Relaxed surfaces of InBr (Cmcm)

Miller indices refer to the conventional cell with roughly a = 4.5 Å, b = 12.7 Å, c = 4.8 Å. A slab's termination, or an adsorbate's site, needn't be the most stable one. Unless it was free, the lattice is the bulk crystal's, which may come from another functional.

A (111) slab (10 Br and 10 In atoms), relaxed in r2SCAN:
20
Lattice="6.4737 0 0 1.6173 6.4194 0 0 0 27.7628" pbc="T T F"
In 0.748 1.938 7.265
Br 4.107 2.424 7.43
Br 7.326 4.826 8.022
In 4.044 5.225 8.18
In 4.029 1.085 10.227
Br 0.777 1.617 10.342
Br 4.015 3.998 11.037
In 7.26 4.573 11.162
In 0.81 0.296 13.431
Br 4.053 0.819 13.598
Br 0.808 3.152 14.165
In 4.051 3.675 14.332
In 5.691 5.817 16.6
Br 2.463 6.393 16.726
Br 4.084 2.355 17.421
In 0.832 2.887 17.536
In 2.434 5.166 19.583
Br 5.626 5.564 19.74
Br 0.754 1.547 20.333
In 4.112 2.034 20.498

A (101) slab (14 Br and 14 In atoms), relaxed in r2SCAN:
28
Lattice="6.4737 0 0 0 12.4242 0 0 0 24.0505" pbc="T T F"
In 0.746 1.361 7.223
In 3.983 4.851 7.223
Br 4.116 1.874 7.266
Br 0.88 4.338 7.266
In 5.665 7.654 8.943
Br 2.461 8.073 8.856
Br 5.698 10.563 8.856
In 2.429 10.982 8.943
In 4.029 1.351 10.249
In 0.793 4.861 10.249
Br 0.78 1.852 10.267
Br 4.017 4.36 10.267
In 2.429 7.404 12.025
Br 5.666 8.104 12.025
Br 2.429 10.532 12.025
In 5.666 11.232 12.025
In 0.829 1.351 13.802
Br 4.079 1.852 13.784
Br 0.842 4.36 13.784
In 4.066 4.861 13.802
In 5.667 7.654 15.107
In 2.43 10.982 15.107
Br 2.398 8.073 15.195
Br 5.634 10.563 15.195
In 4.112 1.361 16.828
Br 0.742 1.874 16.785
Br 3.979 4.338 16.785
In 0.876 4.851 16.828
